Relaxed structures: P63/mmc Pr(0001) on P63/mmc Hf(0001)

3 cells of Pr(0001) on 4 of Hf(0001), with [01-10] along [11-20]; the film is strained by −1.4% and −1.4% in the plane and +1.8% along its normal. The learned potential PET-MAD placed the film on the substrate, for up to three pairs of terminations. DFT then relaxed up to 6 Å on each side of the interface, with the rest of the substrate held and the rest of the film rigid, and the same atoms of each slab alone.

The interface (Hf20Pr12), relaxed in r2SCAN+rVV10:
32
Lattice="6.3655 0 0 -3.1827 5.5126 0 0 0 34.56" pbc="T T F"
Hf 1.588 0.919 6.521
Hf 4.771 0.919 6.521
Hf -0.003 3.675 6.521
Hf 3.179 3.675 6.521
Hf -0.001 1.836 8.942
Hf 3.182 1.836 8.942
Hf -1.592 4.593 8.942
Hf 1.591 4.593 8.942
Hf 1.591 0.919 11.504
Hf 4.774 0.919 11.504
Hf 0 3.675 11.504
Hf 3.183 3.675 11.504
Hf 3.19 1.843 14.043
Hf -1.589 4.589 14.04
Hf 1.568 4.613 14.05
Hf 0.007 1.836 14.063
Hf 3.146 3.699 16.439
Hf 1.656 0.883 16.457
Hf 4.775 0.959 16.509
Hf -0.028 3.659 16.501
Pr 0.811 4.993 19.411
Pr 0.82 1.371 19.51
Pr 4.014 3.19 19.475
Pr 1.931 3.275 22.379
Pr -1.239 5.105 22.368
Pr 5.104 1.387 22.465
Pr 2.909 1.292 25.522
Pr -0.274 3.13 25.522
Pr 2.909 4.967 25.522
Pr 5.024 1.292 28.34
Pr 1.842 3.13 28.34
Pr -1.341 4.967 28.34

The strained slab of P63/mmc Pr(0001) alone (Pr12), relaxed in r2SCAN+rVV10:
12
Lattice="6.3655 0 0 -3.1827 5.5126 0 0 0 22.4" pbc="T T F"
Pr 1.004 1.725 6.789
Pr 4.165 3.578 6.787
Pr 0.974 5.389 6.808
Pr 5.228 1.726 9.623
Pr 2.05 3.55 9.639
Pr -1.15 5.391 9.646
Pr 3.04 1.764 12.763
Pr -0.143 3.602 12.763
Pr 3.039 5.439 12.763
Pr 5.155 1.764 15.581
Pr 1.972 3.602 15.581
Pr -1.21 5.439 15.581
